Relaxed surfaces of Hg2Mn2O7 (Fd-3m)

Miller indices refer to the conventional cell with roughly a = 9.9 Å. A slab's termination, or an adsorbate's site, needn't be the most stable one. Unless it was free, the lattice is the bulk crystal's, which may come from another functional.

A (111) slab (16 Hg, 16 Mn and 56 O atoms, net moment 34 μB), relaxed in r2SCAN with the first 38 atoms held:
88
Lattice="7.0007 0 0 0 12.1256 0 0 0 25.7121" pbc="T T F"
Hg 1.75 1.01 11.038
Mn 5.251 1.01 11.038
Mn 0 4.042 11.038
Mn 3.5 4.042 11.038
Mn 1.75 7.073 11.038
Hg 5.251 7.073 11.038
Mn 0 10.105 11.038
Mn 3.5 10.105 11.038
O 1.75 3.492 11.427
O 0.399 5.833 11.427
O 3.102 5.833 11.427
O 5.251 9.555 11.427
O 3.899 11.895 11.427
O 6.602 11.895 11.427
O 5.251 1.471 12.856
O 3.899 3.812 12.856
O 6.602 3.812 12.856
O 1.75 7.534 12.856
O 0.399 9.874 12.856
O 3.102 9.874 12.856
O 1.75 1.01 13.182
O 5.251 7.073 13.182
Hg 0 0 13.896
Hg 3.5 0 13.896
Hg 1.75 3.031 13.896
Mn 5.251 3.031 13.896
Hg 0 6.063 13.896
Hg 3.5 6.063 13.896
Mn 1.75 9.094 13.896
Hg 5.251 9.094 13.896
O 1.75 5.052 14.611
O 5.251 11.115 14.611
O 3.899 2.251 14.936
O 6.602 2.251 14.936
O 5.251 4.592 14.936
O 0.399 8.314 14.936
O 3.102 8.314 14.936
O 1.75 10.655 14.936
O 1.751 5.548 6.892
O 5.25 11.052 6.914
O 1.75 3.299 7.231
O 5.251 3.005 7.337
O 1.75 9.028 7.328
Hg 5.251 4.972 7.927
Hg 0.031 2.061 8.035
Hg 3.47 2.061 8.035
Hg 1.75 10.984 8.039
Hg 0.073 8.001 8.065
Hg 3.426 8 8.065
Mn 1.75 4.94 8.39
O 5.25 6.998 8.421
Mn 5.25 11.115 8.495
O 1.749 0.839 8.635
O 5.251 0.588 9.062
O 0.357 4.327 9.141
O 3.144 4.327 9.142
O 3.9 10.316 9.126
O 6.6 10.318 9.127
O 1.75 6.547 9.204
O 3.895 2.248 10.594
O 6.607 2.248 10.594
O 5.25 4.607 10.629
O 0.374 8.307 10.601
O 3.125 8.306 10.602
O 1.75 10.636 10.616
O 0.263 0.096 16.43
O 1.755 2.687 16.387
Mn 3.474 2.106 16.623
Mn 1.713 11.051 16.647
Mn 5.215 5.004 16.655
O 3.925 6.325 16.682
O 6.625 6.276 16.724
Mn 0.083 8.12 16.669
Mn 3.457 8.146 16.658
O 2.965 0.321 16.782
O 5.273 8.622 16.751
Mn 6.852 2.071 16.875
Hg 1.747 5.11 16.953
Hg 5.197 11.094 16.953
O 5.186 1.519 17.125
O 3.124 9.913 17.141
O 3.868 3.829 17.172
O 6.513 3.788 17.158
O 1.779 7.571 17.179
O 0.478 9.827 17.207
O 0.587 1.641 18.233
O 5.233 5.613 19.403
O 5.284 6.779 19.709

A (111) slab (8 Hg, 8 Mn and 28 O atoms, net moment 16 μB), relaxed in r2SCAN with the first 18 atoms held:
44
Lattice="7.0007 0 0 -3.5004 6.0628 0 0 0 24.2831" pbc="T T F"
Hg 0 0 10.387
Hg 3.5 0 10.387
Hg -1.75 3.031 10.387
Mn 1.75 3.031 10.387
O -1.75 5.052 11.101
O 0.399 2.251 11.427
O 3.102 2.251 11.427
O 1.75 4.592 11.427
O 3.899 0.23 12.856
O 6.602 0.23 12.856
O 5.251 2.571 12.856
Mn 0 2.021 13.245
Mn 3.5 2.021 13.245
Hg -1.75 5.052 13.245
Mn 1.75 5.052 13.245
O 1.75 1.471 13.634
O 0.399 3.812 13.634
O 3.102 3.812 13.634
O 0.426 2.267 7.073
O 3.074 2.267 7.073
O 1.75 4.56 7.073
Hg 5.251 1.01 7.286
O -1.75 3.497 7.467
O -3.097 5.83 7.467
O -0.403 5.83 7.467
Mn 1.75 1.078 7.569
Mn 0.058 4.008 7.569
Mn 3.442 4.008 7.569
O 1.75 1.409 9.293
O 0.345 3.843 9.293
O 3.155 3.843 9.293
O 5.251 1.01 9.684
O -0.425 1.775 15.007
O 3.925 1.775 15.007
O 1.75 5.543 15.007
O -1.75 5.052 15.518
Hg 1.75 1.058 16.106
Hg 0.041 4.018 16.106
Hg 3.459 4.018 16.106
Mn 5.251 1.01 16.347
O 1.75 3.031 16.834
O 3.967 0.27 17.044
O 6.534 0.27 17.044
O 5.251 2.492 17.044

A (211) slab (24 Hg, 24 Mn and 84 O atoms, net moment 48 μB), relaxed in r2SCAN:
132
Lattice="7.0007 0 0 0 17.1482 0 0 0 26.4056" pbc="T T F"
O 1.575 15.746 6.572
O 2.364 6.097 6.658
O 2.144 8.728 6.781
O 6.943 5.377 6.866
O 5.318 13.792 7.036
Hg 2.434 0.285 7.09
O 4.439 7.608 7.249
O 3.15 2.118 7.357
O 0.963 2.952 7.429
Mn 2.855 7.472 7.384
Hg 1.817 14.012 7.464
Mn 1.334 4.629 7.591
Hg 5.078 5.016 7.644
O 1.834 12.06 8.017
O 3.196 4.399 8.427
O 5.474 2.909 8.549
Mn 5.332 14.397 8.486
O 5.364 16.005 8.497
O 2.506 7.382 8.985
O 0.663 9.026 9.005
Hg 3.489 11.372 9.007
Mn 3.64 2.623 9.089
Hg 0.126 11.356 9.083
Mn 0.159 2.699 9.241
O 0.652 4.564 9.185
O 6.642 13.835 9.311
O 3.993 13.897 9.297
O 4.061 0.882 9.383
O 6.824 0.875 9.387
O 1.925 2.254 9.754
O 5.227 10.575 9.77
Hg 5.257 8.48 9.902
O 5.276 6.423 9.993
Hg 1.82 16.957 10.119
Mn 5.379 17.144 10.238
Mn 1.597 8.697 10.367
O 1.824 10.39 10.695
O 1.802 14.638 10.654
O 4.052 3.236 10.816
O 6.722 3.117 10.946
O 3.945 16.054 10.881
Hg 3.574 5.686 10.999
O 6.665 16.016 10.952
Hg 6.965 5.689 11.15
O 3.09 8.205 11.299
Mn 0.097 14.241 11.315
Mn 3.51 14.258 11.3
O 0.444 8.149 11.447
O 0.443 12.439 11.442
O 3.145 12.453 11.429
O 5.334 1.009 11.711
O 5.303 13.791 11.714
O 1.846 5.01 11.963
Hg 1.858 2.886 12.146
Mn 5.314 2.868 12.123
Hg 5.298 11.376 12.171
O 1.83 0.766 12.331
Mn 1.799 11.453 12.287
O 5.33 4.666 12.586
O 5.291 8.99 12.64
O 0.431 10.383 13.029
O 3.163 10.383 12.989
O 0.449 14.642 13.028
O 3.154 14.673 12.988
Mn 3.525 8.554 13.088
Hg 0.082 0.011 13.22
Hg 3.583 17.137 13.185
Mn 0.024 8.594 13.318
O 3.95 2.506 13.378
O 6.655 2.475 13.418
O 3.932 6.765 13.377
O 6.663 6.766 13.417
O 1.791 8.158 13.766
O 1.83 12.482 13.82
Mn 5.299 5.695 14.118
O 5.33 16.382 14.075
Hg 1.797 5.773 14.234
Mn 1.813 14.28 14.283
Hg 5.359 14.263 14.26
O 5.346 12.139 14.443
O 1.803 3.357 14.692
O 1.833 16.139 14.695
O 3.943 4.709 14.964
O 6.645 4.695 14.977
O 3.945 8.999 14.958
Mn 0.01 2.89 15.105
Mn 3.597 2.907 15.091
O 6.59 8.943 15.107
Hg 3.465 11.459 15.255
Hg 0.074 11.462 15.406
O 0.445 1.094 15.525
O 3.165 1.132 15.453
O 3.222 14.031 15.459
O 0.552 13.912 15.59
O 5.324 6.758 15.711
O 5.302 2.51 15.751
Mn 5.097 8.451 16.039
Mn 1.878 0.004 16.168
Hg 5.32 0.191 16.287
O 1.776 10.726 16.412
Hg 1.756 8.668 16.504
O 1.727 6.573 16.635
O 5.426 14.894 16.651
O 0.561 16.266 17.023
O 3.324 16.273 17.019
O 0.493 3.251 17.109
O 3.142 3.314 17.095
O 4.153 12.584 17.22
Mn 3.66 14.449 17.164
Hg 3.627 5.792 17.322
Mn 0.14 14.525 17.316
Hg 6.99 5.776 17.398
O 4.164 8.123 17.401
O 6.006 9.766 17.421
O 1.864 1.143 17.908
Mn 1.832 2.751 17.92
O 1.973 14.239 17.857
O 6.696 12.749 17.978
O 5.334 5.089 18.389
Hg 1.577 12.133 18.761
Mn 4.835 12.519 18.815
Hg 5.317 3.136 18.942
Mn 6.355 9.676 19.021
O 4.464 14.196 18.977
O 6.651 15.03 19.049
O 0.939 9.54 19.156
Hg 5.934 16.864 19.316
O 1.818 3.356 19.37
O 3.442 11.771 19.539
O 5.644 8.42 19.625
O 5.864 11.051 19.748
O 5.075 1.402 19.834
